Relaxed structures: I4/mmm In(101) on Pm-3m ZrRh3(111)

3 cells of In(101) on 1 of ZrRh3(111), with [13-1] along [10-1]; the film is strained by −3.2% and −3.8% in the plane and +5.5% along its normal. The learned potential PET-MAD placed the film on the substrate, for up to three pairs of terminations. DFT then relaxed up to 6 Å on each side of the interface, with the rest of the substrate held and the rest of the film rigid, and the same atoms of each slab alone.

The interface (15 In, 18 Rh and 6 Zr atoms), relaxed in r2SCAN+rVV10:
39
Lattice="5.5464 0 0 -2.7732 4.8034 0 0 0 38.4" pbc="T T F"
Rh 0.003 1.613 6.573
Zr 2.776 1.602 6.595
Rh -1.376 3.999 6.57
Rh 1.379 4.001 6.57
Rh 1.391 0.806 8.772
Rh 4.155 0.804 8.773
Zr -0.004 3.205 8.775
Rh 2.773 3.197 8.773
Zr 0 0 11.033
Rh 2.773 0 11.033
Rh -1.387 2.402 11.033
Rh 1.387 2.402 11.033
Rh 0.003 1.601 13.294
Zr 2.778 1.599 13.268
Rh -1.382 4 13.292
Rh 1.389 4.001 13.294
Zr 0.007 3.199 15.548
Rh 1.389 0.799 15.554
Rh 4.17 0.796 15.555
Rh 2.776 3.202 15.555
Zr 0.003 0 17.721
Rh 2.78 0.011 17.805
Rh 1.414 2.387 17.815
Rh 4.153 2.392 17.805
In 2.799 1.583 20.021
In 0.015 3.193 19.99
In -2.726 4.768 20.863
In 0.032 3.216 23.038
In 2.822 1.607 23.129
In 0.045 0.016 23.738
In 1.921 0.068 26.259
In -0.852 1.669 26.259
In 1.921 3.27 26.259
In 3.782 0.044 29.071
In 1.009 1.645 29.071
In -1.764 3.246 29.071
In 0.097 0.036 31.87
In 2.87 1.637 31.87
In 0.097 3.238 31.87

The slab of Pm-3m ZrRh3(111) alone (18 Rh and 6 Zr atoms), relaxed in r2SCAN+rVV10:
24
Lattice="5.5464 0 0 -2.7732 4.8034 0 0 0 25.6" pbc="T T F"
Rh 0.003 1.613 7.214
Zr 2.776 1.602 7.236
Rh -1.376 3.999 7.211
Rh 1.379 4.001 7.211
Rh 1.391 0.806 9.412
Rh 4.155 0.804 9.414
Zr -0.004 3.205 9.416
Rh 2.773 3.197 9.413
Zr 0 0 11.674
Rh 2.773 0 11.674
Rh -1.387 2.402 11.674
Rh 1.387 2.402 11.674
Rh 0.005 1.597 13.937
Zr 2.781 1.597 13.905
Rh -1.381 3.999 13.937
Rh 1.392 4.001 13.937
Rh 1.38 0.795 16.195
Rh 4.17 0.794 16.189
Zr 0.004 3.2 16.193
Rh 2.774 3.21 16.195
Zr 0.001 0 18.355
Rh -1.376 2.403 18.394
Rh 1.385 2.403 18.407
Rh 0.004 4.792 18.394

The strained slab of I4/mmm In(101) alone (15 In atoms), relaxed in r2SCAN+rVV10:
15
Lattice="5.5464 0 0 -2.7732 4.8034 0 0 0 25.6" pbc="T T F"
In 3.737 0.078 7.195
In 0.962 1.681 7.191
In -1.808 3.282 7.196
In 0.046 0.058 10.003
In 2.822 1.664 9.996
In 0.053 3.259 10.007
In 1.888 0.058 12.799
In -0.885 1.659 12.799
In 1.888 3.26 12.799
In 3.749 0.033 15.611
In 0.976 1.635 15.611
In -1.797 3.236 15.611
In 0.064 0.026 18.409
In 2.837 1.627 18.409
In 0.064 3.228 18.409
